Relaxed structures from a DFT study of these cases:
- an O vacancy near the interface of amorphous Al2O3 on amorphous In3GaZn2O8
- an O vacancy with added 2 H near the interface of amorphous Al2O3 on amorphous In3GaZn2O8

They can include metastable forms and reference structures, such as a clean host or a free molecule. Learned potentials proposed many of the starting structures, and made any amorphous part.

A periodic cell (Al52Ga10H2In30O157Zn20, charge +2), relaxed in r2SCAN:
271
Lattice="11 0 0 0 11 0 0 0 26.1985" pbc="T T T"
In 8.285 3.523 0.268
O 7.441 9.431 0.297
O 0.14 10.206 0.371
O 5.508 7.025 0.505
In 2.568 3.69 0.62
O 1.085 7.526 0.58
Zn 6.831 0.204 0.843
Zn 3.571 0.332 0.782
O 9.281 5.219 0.901
Ga 5.7 5.194 1.035
In 3.366 7.392 1.044
O 5.94 3.155 1.121
In 9.257 9.129 1.236
O 3.828 5.152 1.425
In 0.124 5.955 1.52
O 9.117 2.3 1.674
Zn 10.99 2.369 1.676
O 3.152 9.607 1.655
O 3.247 2.009 1.915
Zn 1.3 9.935 2.027
O 1.004 3.992 2.182
O 5.722 0.101 2.428
O 9.436 7.454 2.418
Zn 8.445 5.673 2.631
O 8.773 10.587 2.621
O 0.791 0.805 2.656
O 6.525 5.625 2.715
In 5.295 2.139 2.796
O 3.843 7.271 3.068
Zn 4.109 5.195 3.411
Ga 2.311 1.529 3.503
Zn 8.814 2.748 3.511
In 4.25 9.434 3.504
O 0.607 6.521 3.574
O 0.209 9.413 3.603
Ga 10.182 0.006 3.762
O 7.117 1.96 3.924
O 9.45 4.532 3.966
Ga 10.2 7.696 4.134
O 6.138 8.893 4.114
O 4.711 3.547 4.199
In 7.189 10.706 4.165
O 3.506 0.333 4.266
In 0.651 4.407 4.309
Zn 2.328 7.112 4.346
O 10.027 1.609 4.604
In 6.463 6.883 4.569
O 2.648 5.276 4.804
O 1.774 2.603 4.885
O 8.557 7.174 5.032
O 2.969 8.719 5.197
Zn 1.208 9.48 5.364
O 8.981 10.243 5.43
In 6.303 2.898 5.625
O 6.879 5.011 5.654
O 10.882 8.089 5.88
Zn 4.299 0.491 6.038
O 6.349 0.461 5.98
In 8.977 4.997 6.061
In 3.153 3.919 6.219
O 5.127 6.905 6.207
O 0.117 4.874 6.269
In 9.171 1.109 6.483
Zn 1.189 1.611 6.544
O 4.512 2.365 6.591
O 8.111 2.977 6.742
O 1.154 10.674 6.827
In 8.94 8.437 6.858
Zn 0.407 6.57 7.096
In 3.916 8.258 7.117
Zn 5.879 5.5 7.301
O 10.621 2.068 7.502
O 9.395 6.432 7.649
O 4.297 10.3 7.595
O 2.136 2.852 7.737
O 1.812 7.775 7.843
O 7.181 8.742 7.915
In 6.433 10.765 8.008
O 4.192 4.722 8.051
Ga 0.959 9.489 8.201
O 8.378 0.539 8.352
In 4.005 2.545 8.7
O 10.197 9.15 8.746
O 5.96 1.721 8.9
In 7.777 2.797 8.854
O 6.841 4.854 8.893
In 0.39 3.036 9.127
O 4.403 8.024 9.211
Zn 8.662 5.607 9.252
O 9.443 3.857 9.702
Zn 2.292 7.519 9.802
O 1.832 9.653 9.823
In 6.583 8.153 9.868
In 3.972 10.103 9.872
O 3.284 1.07 9.992
In 4.83 5.222 10.041
In 9.274 0.087 10.166
O 6.101 10.193 10.153
Ga 10.171 8.062 10.317
O 10.878 1.332 10.353
O 1.87 3.763 10.373
O 8.514 7.218 10.386
O 0.538 6.906 10.574
Zn 1.522 0.443 10.658
O 4.643 3.264 10.707
Zn 5.958 1.651 10.917
O 7.958 1.674 10.851
O 3.217 6.335 11.043
O 6.024 6.514 11.14
O 9.876 9.524 11.492
Ga 3.014 2.781 11.571
In 1.44 5.335 11.821
In 9.214 2.965 11.852
O 3.734 9.547 12.005
Zn 7.874 6.407 12.129
O 2.107 1.323 12.307
In 4.496 7.492 12.299
O 10.855 4.008 12.368
O 7.93 4.54 12.563
O 5.312 1.243 12.677
O 6.248 8.584 12.679
O 2.907 4.117 12.842
Zn 5.523 10.359 12.798
O 10.005 1.409 13.28
Ga 9.925 8.982 13.28
O 8.71 7.581 13.477
Ga 0.824 1.462 13.573
O 0.631 8.42 13.739
In 2.469 9.495 13.658
O 0.892 5.699 13.974
O 3.408 7.552 14.015
Al 10.94 4.257 14.089
Ga 5.881 2.076 14.19
O 5.673 3.921 14.244
Al 7.527 4.238 14.258
Zn 3.849 4.539 14.355
O 7.693 2.433 14.451
O 1.345 0.006 14.585
In 7.134 8.512 14.573
O 0.905 2.92 14.702
O 6.344 10.461 14.668
O 9.409 9.942 14.805
Al 0.752 7.107 14.935
O 9.428 4.533 14.951
In 9.123 1.09 15.197
O 7.273 5.729 15.336
O 10.205 7.265 15.849
O 3.041 9.399 15.754
O 5.228 1.585 15.912
O 4.046 5.778 15.922
Al 8.975 5.97 15.921
Al 3.631 7.647 15.859
O 5.607 7.699 15.953
O 1.91 6.877 16.222
Al 6.128 0.075 16.277
O 2.984 3.537 16.287
Al 9.761 8.973 16.287
Al 1.802 10.562 16.28
Al 1.193 2.668 16.435
Al 5.774 5.869 16.384
O 8.073 8.495 16.615
O 10.366 2.087 16.688
Al 2.391 5.206 16.724
O 7.808 0.414 16.792
O 1.984 1.185 16.937
Al 4.532 2.887 16.935
O 0.268 9.748 16.945
O 0.639 4.288 17.122
O 5.734 4.193 17.222
O 5.48 9.872 17.403
Al 9.762 3.571 17.462
O 8.884 5.152 17.497
Al 6.532 8.302 17.477
O 8.03 2.886 17.878
O 3.844 7.759 17.904
O 6.638 6.421 17.959
Al 7.267 4.473 18.103
O 2.571 10.295 18.246
Al 4.066 9.425 18.345
Al 7.906 1.221 18.353
O 4.193 2.045 18.436
O 2.533 5.318 18.492
Al 2.526 1.178 18.729
Al 0.817 9.64 18.673
O 1.433 2.603 18.995
Al 2.696 6.978 18.988
Al 1.067 4.397 19.082
O 6.462 0.604 19.198
O 1.314 8.02 19.165
O 6.824 8.574 19.238
O 10.153 3.51 19.282
O 10.14 9.1 19.294
O 9.304 0.896 19.406
O 10.978 5.767 19.46
O 0.746 0.216 19.608
Al 10.86 1.87 19.597
Al 7.203 6.848 19.673
Al 5.056 1.55 19.925
O 7.509 4.763 19.875
Al 10.664 7.458 19.914
Al 9.396 5.085 20.042
O 8.899 6.859 20.123
O 4.52 9.381 20.154
Al 6.373 10.006 20.287
Al 9.473 10.357 20.287
O 3.364 0.905 20.41
O 3.337 6.821 20.64
O 5.867 6.387 20.787
O 5.902 2.854 20.909
O 1.702 4.452 21.02
O 7.962 10.219 21.098
Al 6.094 4.66 21.256
Al 4.813 7.768 21.294
O 5.559 0.369 21.43
O 0.352 1.901 21.369
Al 0.907 0.193 21.467
Al 3.789 10.507 21.494
O 0.282 7.367 21.606
O 2.069 9.872 21.581
Al 2.921 5.526 21.741
O 9.73 4.789 21.815
O 10.412 10.335 21.774
O 6.172 8.746 21.956
Al 1.345 3.098 22.1
Al 6.427 1.732 22.224
O 4.294 4.497 22.176
Al 1.749 8.217 22.384
Al 0.175 5.753 22.538
O 3.628 8.325 22.59
Al 7.577 9.463 22.63
O 8.135 2.086 22.747
O 7.162 4.707 22.752
Al 8.703 3.812 22.889
O 2.696 2.34 23.009
O 1.938 6.333 23.047
O 0.629 4.068 23.332
O 3.937 10.89 23.339
O 0.95 0.341 23.506
Al 4.096 3.321 23.481
O 9.021 8.84 23.456
Al 10.553 9.907 23.47
O 5.559 2.33 23.655
O 5.203 6.428 23.687
O 7.017 10.862 23.677
Al 2.59 0.804 23.931
O 0.812 8.662 23.948
Al 4.261 7.762 24.116
Al 8.276 1.046 24.237
Al 6.616 5.652 24.164
O 10.56 6.338 24.197
Al 5.351 10.693 24.377
Al 9.267 7.461 24.522
O 9.776 0.218 24.587
O 9.282 3.783 24.555
O 7.604 7.006 24.838
O 5.332 8.997 24.848
Al 0.014 3.998 24.95
Al 1.281 6.939 24.963
O 3.001 7.393 25.217
Al 0.409 0.722 25.339
O 3.97 3.34 25.258
O 6.525 4.513 25.509
O 2.221 0.68 25.621
O 7.434 1.733 25.621
Al 5.661 2.565 25.568
O 5.135 0.719 25.816
O 0.307 2.444 25.839
O 1.169 5.077 25.804
Al 6.526 8.11 25.831
H 9.772 8.113 25.933
H 0.513 9.418 26.115

A periodic cell (Al52Ga10H2In30O157Zn20, charge +2), relaxed in r2SCAN:
271
Lattice="11 0 0 0 11 0 0 0 26.1985" pbc="T T T"
In 8.297 3.527 0.19
O 7.434 9.41 0.317
O 0.964 7.412 0.4
H 0.663 8.345 0.428
O 5.59 7.003 0.517
O 0.114 10.187 0.455
In 2.668 3.622 0.645
O 9.319 5.505 0.57
Zn 6.793 0.153 0.831
Zn 3.605 0.286 0.779
Ga 5.747 5.143 1.029
In 3.572 7.403 1.041
O 5.952 3.111 1.105
In 9.318 9.283 1.16
O 3.873 5.147 1.422
In 0.21 5.771 1.536
Zn 0.046 2.273 1.578
O 9.21 2.645 1.712
O 3.154 9.556 1.673
O 3.283 1.979 1.932
Zn 1.304 10.085 1.965
O 1.051 3.91 2.255
O 5.706 0.092 2.438
O 9.474 7.554 2.366
Zn 8.497 5.857 2.584
O 8.768 10.693 2.617
O 0.815 0.867 2.718
O 6.619 5.59 2.665
In 5.323 2.134 2.8
O 3.907 7.244 3.085
Zn 4.094 5.185 3.421
Ga 2.342 1.574 3.542
O 0.65 6.539 3.489
In 4.258 9.461 3.525
Zn 8.806 2.842 3.551
O 0.229 9.469 3.594
Ga 10.187 0.054 3.772
O 7.136 1.987 3.92
O 9.481 4.652 3.883
Ga 10.237 7.747 4.073
O 6.148 8.91 4.125
O 4.718 3.551 4.186
In 7.21 10.722 4.158
O 3.516 0.35 4.287
In 0.658 4.389 4.333
Zn 2.347 7.121 4.33
In 6.459 6.894 4.548
O 10.019 1.674 4.602
O 2.637 5.288 4.818
O 1.804 2.618 4.94
O 8.567 7.205 4.983
O 2.976 8.725 5.18
Zn 1.218 9.507 5.341
O 9.011 10.279 5.424
In 6.308 2.911 5.627
O 6.877 5.033 5.627
O 10.904 8.083 5.832
O 6.363 0.488 5.971
In 8.969 5.066 6.015
Zn 4.31 0.516 6.053
O 5.12 6.908 6.188
In 3.153 3.952 6.255
O 0.094 4.888 6.259
In 9.18 1.15 6.48
Zn 1.221 1.607 6.584
O 4.518 2.393 6.595
O 8.122 3.018 6.731
In 8.957 8.464 6.824
O 1.186 10.673 6.825
Zn 0.406 6.588 7.084
In 3.921 8.268 7.107
Zn 5.886 5.522 7.294
O 10.641 2.068 7.516
O 9.394 6.464 7.625
O 4.312 10.307 7.588
O 2.143 2.871 7.764
O 1.817 7.779 7.83
O 7.193 8.753 7.886
In 6.445 10.775 8.001
O 4.199 4.744 8.055
Ga 0.971 9.495 8.199
O 8.386 0.558 8.341
In 4.012 2.554 8.713
O 10.206 9.158 8.728
In 7.779 2.817 8.846
O 5.967 1.733 8.895
O 6.845 4.877 8.879
In 0.388 3.044 9.148
Zn 8.675 5.622 9.231
O 4.411 8.028 9.194
O 9.442 3.87 9.693
Zn 2.293 7.526 9.795
In 6.589 8.153 9.841
O 1.845 9.651 9.819
In 3.985 10.1 9.877
O 3.299 1.064 9.989
In 4.831 5.234 10.047
O 6.114 10.191 10.137
In 9.279 0.099 10.16
O 10.893 1.327 10.35
Ga 10.171 8.074 10.306
O 1.879 3.775 10.377
O 8.516 7.227 10.368
O 0.534 6.91 10.551
Zn 1.54 0.443 10.661
O 4.645 3.273 10.709
O 7.959 1.682 10.838
Zn 5.963 1.651 10.914
O 3.217 6.352 11.042
O 6.022 6.534 11.132
O 9.877 9.532 11.483
Ga 3.015 2.797 11.584
In 1.436 5.351 11.815
In 9.194 2.972 11.861
O 3.724 9.554 12.014
Zn 7.869 6.42 12.118
O 2.11 1.333 12.31
O 10.848 4.011 12.34
In 4.49 7.5 12.311
O 7.904 4.548 12.539
O 5.31 1.244 12.668
O 6.238 8.586 12.69
O 2.909 4.142 12.84
Zn 5.51 10.36 12.817
O 9.992 1.403 13.265
Ga 9.917 8.989 13.278
O 8.703 7.591 13.46
Ga 0.809 1.458 13.562
O 0.622 8.43 13.743
In 2.461 9.503 13.68
O 0.868 5.715 13.949
O 3.398 7.567 14.028
Al 10.928 4.266 14.059
Ga 5.877 2.079 14.182
O 5.664 3.924 14.235
Al 7.517 4.249 14.241
O 7.689 2.438 14.424
Zn 3.836 4.534 14.371
O 1.326 0.016 14.597
In 7.128 8.506 14.581
O 0.898 2.933 14.671
O 6.332 10.457 14.672
O 9.396 9.938 14.807
O 9.412 4.546 14.902
Al 0.73 7.109 14.934
In 9.098 1.08 15.186
O 7.266 5.741 15.32
O 10.182 7.268 15.85
O 2.997 9.393 15.787
O 5.22 1.582 15.897
O 4.035 5.779 15.934
Al 8.971 5.952 15.913
Al 3.608 7.641 15.877
O 5.587 7.697 15.958
O 1.884 6.85 16.22
Al 6.11 0.069 16.283
O 2.985 3.535 16.255
Al 9.734 8.976 16.305
Al 1.761 10.567 16.305
Al 1.173 2.656 16.396
Al 5.77 5.869 16.377
O 10.355 2.075 16.647
O 8.044 8.507 16.618
Al 2.379 5.187 16.728
O 7.792 0.406 16.788
O 1.997 1.203 16.926
Al 4.539 2.895 16.908
O 0.23 9.764 16.973
O 0.641 4.244 17.139
O 5.745 4.187 17.189
O 5.434 9.869 17.397
Al 9.755 3.524 17.488
O 8.886 5.112 17.474
Al 6.502 8.3 17.479
O 8.022 2.86 17.881
O 6.637 6.404 17.949
O 3.795 7.761 17.898
Al 7.267 4.455 18.09
Al 4.007 9.434 18.337
O 2.508 10.328 18.282
Al 7.889 1.195 18.363
O 4.215 2.086 18.426
O 2.518 5.29 18.494
Al 2.58 1.218 18.707
Al 0.761 9.638 18.719
O 1.406 2.535 19.045
Al 2.652 6.96 18.975
Al 1.057 4.351 19.1
O 6.434 0.579 19.175
O 1.283 8.012 19.172
O 6.778 8.546 19.234
O 10.15 3.471 19.3
O 10.082 9.045 19.292
O 9.256 0.889 19.44
O 10.968 5.732 19.453
Al 10.837 1.813 19.669
Al 7.185 6.828 19.67
O 0.577 0.112 19.759
Al 5.073 1.55 19.925
O 7.496 4.736 19.864
Al 10.632 7.421 19.915
Al 9.389 5.051 20.051
O 8.88 6.814 20.121
O 4.466 9.377 20.132
Al 6.353 9.987 20.281
Al 9.512 10.338 20.32
O 3.379 0.926 20.372
O 3.294 6.804 20.625
O 5.842 6.363 20.78
O 5.942 2.811 20.932
O 1.714 4.406 21.013
O 7.949 10.188 21.072
Al 6.098 4.626 21.24
Al 4.772 7.767 21.235
O 5.539 0.351 21.41
O 0.303 1.87 21.433
Al 3.768 10.541 21.469
O 0.293 7.306 21.6
O 2.067 9.884 21.58
Al 0.806 0.14 21.671
Al 2.918 5.496 21.731
O 9.739 4.754 21.822
O 6.103 8.748 21.906
O 10.36 10.189 21.886
Al 1.37 3.046 22.095
Al 6.471 1.65 22.243
O 4.314 4.487 22.154
Al 1.749 8.233 22.3
Al 0.152 5.715 22.572
O 3.606 8.26 22.584
Al 7.551 9.373 22.589
O 7.167 4.662 22.735
O 8.185 2.039 22.785
Al 8.711 3.769 22.878
O 2.75 2.338 22.994
O 1.949 6.283 23.067
O 0.661 4.016 23.334
O 3.929 10.873 23.339
O 0.997 0.396 23.524
Al 4.144 3.307 23.46
O 8.802 8.626 23.472
Al 10.287 9.505 23.517
O 6.981 10.861 23.604
O 5.598 2.308 23.652
O 5.183 6.362 23.759
O 0.838 8.606 23.88
Al 2.614 0.83 23.968
Al 6.613 5.586 24.143
Al 4.267 7.732 24.102
Al 8.313 0.914 24.229
O 10.659 6.258 24.282
Al 5.354 10.648 24.344
O 9.309 3.872 24.545
O 9.754 10.981 24.567
Al 1.318 7.018 24.758
O 5.371 8.948 24.82
Al 0.078 3.823 24.941
O 7.61 6.814 24.959
O 4.01 3.297 25.247
Al 0.397 0.475 25.328
Al 9.306 6.642 25.32
O 3.013 7.406 25.259
Al 5.698 2.513 25.542
O 6.538 4.424 25.483
O 7.503 1.67 25.623
O 2.247 0.65 25.662
O 5.165 0.673 25.8
O 0.163 2.238 25.777
Al 6.601 8.072 25.782
O 1.174 4.849 25.932
H 9.686 8.102 25.905

A periodic cell (Al52Ga10H2In30O157Zn20, charge +2), relaxed in r2SCAN:
271
Lattice="11 0 0 0 11 0 0 0 26.1985" pbc="T T T"
In 8.293 3.496 0.26
O 7.451 9.445 0.276
O 0.953 7.51 0.401
H 0.669 8.445 0.352
O 5.601 7 0.502
O 0.064 10.251 0.485
In 2.579 3.695 0.625
Zn 6.815 0.191 0.847
Zn 3.59 0.321 0.792
O 9.204 5.237 0.895
Ga 5.737 5.151 1.034
In 3.552 7.408 1.042
O 5.947 3.136 1.116
In 9.305 9.251 1.18
O 3.856 5.163 1.411
In 0.056 5.915 1.495
O 9.13 2.309 1.684
Zn 0.002 2.353 1.672
O 3.137 9.581 1.665
O 3.252 2.017 1.915
Zn 1.291 10.088 1.978
O 1.002 4.004 2.171
O 9.471 7.508 2.343
O 5.694 0.097 2.424
Zn 8.424 5.748 2.638
O 0.807 0.874 2.729
O 6.508 5.614 2.731
O 8.736 10.605 2.666
In 5.296 2.136 2.8
O 3.886 7.277 3.073
Zn 4.136 5.205 3.413
Ga 2.338 1.582 3.533
Zn 8.811 2.773 3.51
O 0.629 6.551 3.491
In 4.24 9.472 3.518
O 0.217 9.456 3.592
Ga 10.171 0.031 3.771
O 7.112 1.977 3.923
O 9.457 4.566 3.938
Ga 10.213 7.739 4.073
O 4.7 3.546 4.194
O 6.117 8.92 4.154
In 7.189 10.717 4.182
O 3.528 0.374 4.281
In 0.66 4.44 4.29
Zn 2.333 7.133 4.316
O 10.004 1.63 4.62
In 6.452 6.906 4.576
O 2.652 5.303 4.793
O 1.778 2.647 4.908
O 8.562 7.195 4.971
O 2.961 8.736 5.181
Zn 1.198 9.504 5.349
O 8.985 10.252 5.458
In 6.302 2.918 5.624
O 6.881 5.033 5.65
O 10.89 8.082 5.835
O 6.36 0.491 5.992
In 8.981 5.012 6.037
Zn 4.308 0.519 6.057
In 3.139 3.951 6.231
O 0.122 4.892 6.248
O 5.108 6.903 6.203
In 9.163 1.125 6.494
Zn 1.185 1.628 6.548
O 4.51 2.396 6.593
O 8.11 2.999 6.743
In 8.948 8.448 6.826
O 1.162 10.687 6.823
Zn 0.409 6.588 7.073
In 3.909 8.271 7.105
Zn 5.877 5.51 7.3
O 10.619 2.081 7.509
O 9.39 6.445 7.622
O 4.303 10.307 7.592
O 2.133 2.865 7.745
O 1.811 7.787 7.831
O 7.185 8.742 7.893
In 6.441 10.767 8.011
O 4.187 4.737 8.054
Ga 0.962 9.502 8.196
O 8.379 0.55 8.363
In 4.004 2.553 8.701
O 10.201 9.152 8.733
O 5.959 1.725 8.902
In 7.774 2.806 8.855
O 6.839 4.864 8.889
In 0.388 3.042 9.135
Zn 8.667 5.614 9.23
O 4.401 8.028 9.198
O 9.441 3.866 9.699
Zn 2.296 7.522 9.791
In 6.586 8.144 9.841
O 1.837 9.656 9.818
In 3.979 10.103 9.872
O 3.29 1.07 9.987
In 4.828 5.225 10.04
O 6.109 10.182 10.148
In 9.273 0.091 10.175
Ga 10.175 8.065 10.303
O 10.88 1.334 10.355
O 1.875 3.768 10.374
O 8.519 7.219 10.371
O 0.541 6.907 10.562
Zn 1.527 0.446 10.652
O 4.644 3.268 10.709
Zn 5.958 1.658 10.918
O 7.957 1.678 10.854
O 3.219 6.342 11.039
O 6.029 6.518 11.129
O 9.883 9.521 11.488
Ga 3.014 2.784 11.572
In 1.443 5.341 11.817
In 9.216 2.966 11.85
O 3.741 9.542 12.004
Zn 7.878 6.405 12.116
O 2.114 1.321 12.303
In 4.503 7.489 12.296
O 10.861 4.003 12.358
O 7.93 4.539 12.557
O 5.319 1.233 12.675
O 6.255 8.573 12.685
O 2.912 4.122 12.839
Zn 5.535 10.35 12.798
O 10.01 1.397 13.273
Ga 9.934 8.969 13.275
O 8.719 7.57 13.47
Ga 0.828 1.448 13.567
O 0.639 8.412 13.742
In 2.478 9.484 13.66
O 0.893 5.694 13.966
O 3.416 7.538 14.015
Al 10.948 4.248 14.079
Ga 5.888 2.064 14.189
O 5.68 3.909 14.242
Al 7.533 4.229 14.252
O 7.7 2.423 14.444
Zn 3.858 4.53 14.352
O 1.36 0.001 14.586
In 7.145 8.497 14.574
O 0.916 2.912 14.688
O 6.356 10.448 14.667
O 9.417 9.926 14.802
O 9.436 4.521 14.939
Al 0.76 7.096 14.936
In 9.124 1.071 15.187
O 7.282 5.716 15.334
O 10.212 7.249 15.85
O 3.046 9.381 15.755
O 5.236 1.566 15.909
O 4.055 5.762 15.924
Al 8.985 5.95 15.918
Al 3.639 7.63 15.858
O 5.615 7.683 15.953
O 1.918 6.855 16.222
Al 6.135 0.056 16.278
O 2.994 3.518 16.279
Al 9.768 8.958 16.287
Al 1.811 10.549 16.282
Al 1.201 2.649 16.416
Al 5.783 5.853 16.382
O 8.081 8.48 16.615
O 10.373 2.067 16.668
Al 2.403 5.185 16.725
O 7.816 0.393 16.79
O 1.987 1.173 16.944
Al 4.54 2.868 16.93
O 0.277 9.733 16.942
O 0.652 4.258 17.122
O 5.742 4.173 17.215
O 5.488 9.851 17.404
Al 9.765 3.538 17.458
O 8.891 5.121 17.489
Al 6.541 8.282 17.478
O 8.034 2.857 17.876
O 3.855 7.737 17.908
O 6.648 6.4 17.957
Al 7.274 4.447 18.095
O 2.583 10.277 18.244
Al 4.075 9.404 18.349
Al 7.916 1.192 18.354
O 4.205 2.029 18.432
O 2.541 5.292 18.496
Al 2.536 1.161 18.734
Al 0.827 9.619 18.671
O 1.448 2.583 19.023
Al 2.706 6.954 18.988
Al 1.066 4.369 19.069
O 1.321 7.993 19.146
O 6.472 0.576 19.198
O 6.834 8.548 19.24
O 10.159 3.474 19.273
O 10.147 9.068 19.283
O 9.316 0.864 19.404
O 10.971 5.733 19.429
O 0.757 0.191 19.61
Al 10.87 1.839 19.607
Al 7.209 6.821 19.674
Al 5.071 1.529 19.919
O 7.512 4.737 19.866
Al 10.672 7.423 19.894
Al 9.398 5.049 20.032
O 8.906 6.827 20.129
O 4.533 9.356 20.159
Al 6.383 9.98 20.288
Al 9.486 10.323 20.286
O 3.383 0.891 20.406
O 3.332 6.801 20.65
O 5.869 6.356 20.787
O 5.923 2.822 20.908
O 1.673 4.447 21.047
O 7.971 10.196 21.095
Al 6.106 4.626 21.25
Al 4.823 7.744 21.302
O 5.569 0.341 21.433
O 0.352 1.862 21.378
Al 0.914 0.153 21.482
O 2.094 9.839 21.54
Al 3.803 10.498 21.491
O 0.335 7.293 21.565
Al 2.934 5.492 21.744
O 9.742 4.726 21.797
O 10.43 10.275 21.767
O 6.186 8.713 21.962
Al 1.353 3.054 22.105
Al 6.439 1.7 22.229
O 4.295 4.447 22.163
Al 1.77 8.193 22.327
Al 0.193 5.683 22.494
O 3.634 8.285 22.601
Al 7.598 9.434 22.627
O 7.174 4.676 22.745
O 8.143 2.05 22.757
Al 8.714 3.774 22.892
O 2.695 2.29 23.018
O 1.965 6.279 23.069
O 0.649 4.023 23.343
O 3.934 10.862 23.341
O 9.045 8.809 23.434
O 0.958 0.263 23.493
Al 4.092 3.278 23.478
Al 10.591 9.87 23.479
O 5.564 2.305 23.654
O 5.179 6.374 23.695
O 7.019 10.825 23.679
O 0.853 8.592 23.884
Al 2.567 0.751 23.952
Al 6.614 5.622 24.149
O 10.562 6.298 24.131
Al 4.255 7.72 24.129
Al 8.289 1.001 24.245
Al 5.351 10.658 24.375
Al 9.282 7.424 24.49
O 9.784 0.171 24.586
O 9.303 3.744 24.558
Al 1.301 6.885 24.813
O 7.605 6.986 24.78
O 5.325 8.96 24.862
Al 0.035 3.926 24.953
O 3.969 3.317 25.257
O 3.009 7.338 25.267
Al 0.388 0.594 25.469
O 6.532 4.483 25.496
O 2.221 0.601 25.643
O 7.44 1.707 25.621
Al 5.668 2.542 25.558
O 5.138 0.697 25.809
O 1.135 5.078 25.823
Al 6.582 8.101 25.802
O 0.339 2.389 25.853
H 9.706 8.082 25.902
